Relaxed structures: Y3CF5

Hydrostatic pressure was applied to Y3CF5. The atoms and the lattice relaxed at each pressure.

Y3CF5 (P-62m), at 2 GPa, relaxed in r2SCAN (VASP):
{"group": "P-62m", "cell": {"a": 6.487, "c": 3.467}, "sites": [["C", "1a", 0, 0, 0], ["F", "2d", "1/3", "2/3", 0.5], ["F", "3f", 0, 0.5103, 0], ["Y", "3g", 0, 0.2982, 0.5]]}

Y3CF5 (P-62m), at 2 GPa, relaxed in PBEsol (GPAW):
{"group": "P-62m", "cell": {"a": 6.442, "c": 3.453}, "sites": [["C", "1a", 0, 0, 0], ["F", "2d", "1/3", "2/3", 0.5], ["F", "3f", 0, 0.5072, 0], ["Y", "3g", 0, 0.2985, 0.5]]}

Y3CF5 (P-62m), at 4 GPa, relaxed in r2SCAN (VASP):
{"group": "P-62m", "cell": {"a": 6.437, "c": 3.433}, "sites": [["C", "1a", 0, 0, 0], ["F", "2d", "1/3", "2/3", 0.5], ["F", "3f", 0, 0.5173, 0], ["Y", "3g", 0, 0.2982, 0.5]]}

Y3CF5 (P-62m), at 4 GPa, relaxed in PBEsol (GPAW):
{"group": "P-62m", "cell": {"a": 6.392, "c": 3.417}, "sites": [["C", "1a", 0, 0, 0], ["F", "2d", "1/3", "2/3", 0.5], ["F", "3f", 0, 0.5148, 0], ["Y", "3g", 0, 0.2986, 0.5]]}

Y3CF5 (P-62m), at 6 GPa, relaxed in r2SCAN (VASP):
{"group": "P-62m", "cell": {"a": 6.394, "c": 3.4}, "sites": [["C", "1a", 0, 0, 0], ["F", "2d", "1/3", "2/3", 0.5], ["F", "3f", 0, 0.5241, 0], ["Y", "3g", 0, 0.2981, 0.5]]}

Y3CF5 (P-62m), at 6 GPa, relaxed in PBEsol (GPAW):
{"group": "P-62m", "cell": {"a": 6.348, "c": 3.385}, "sites": [["C", "1a", 0, 0, 0], ["F", "2d", "1/3", "2/3", 0.5], ["F", "3f", 0, 0.5217, 0], ["Y", "3g", 0, 0.2986, 0.5]]}
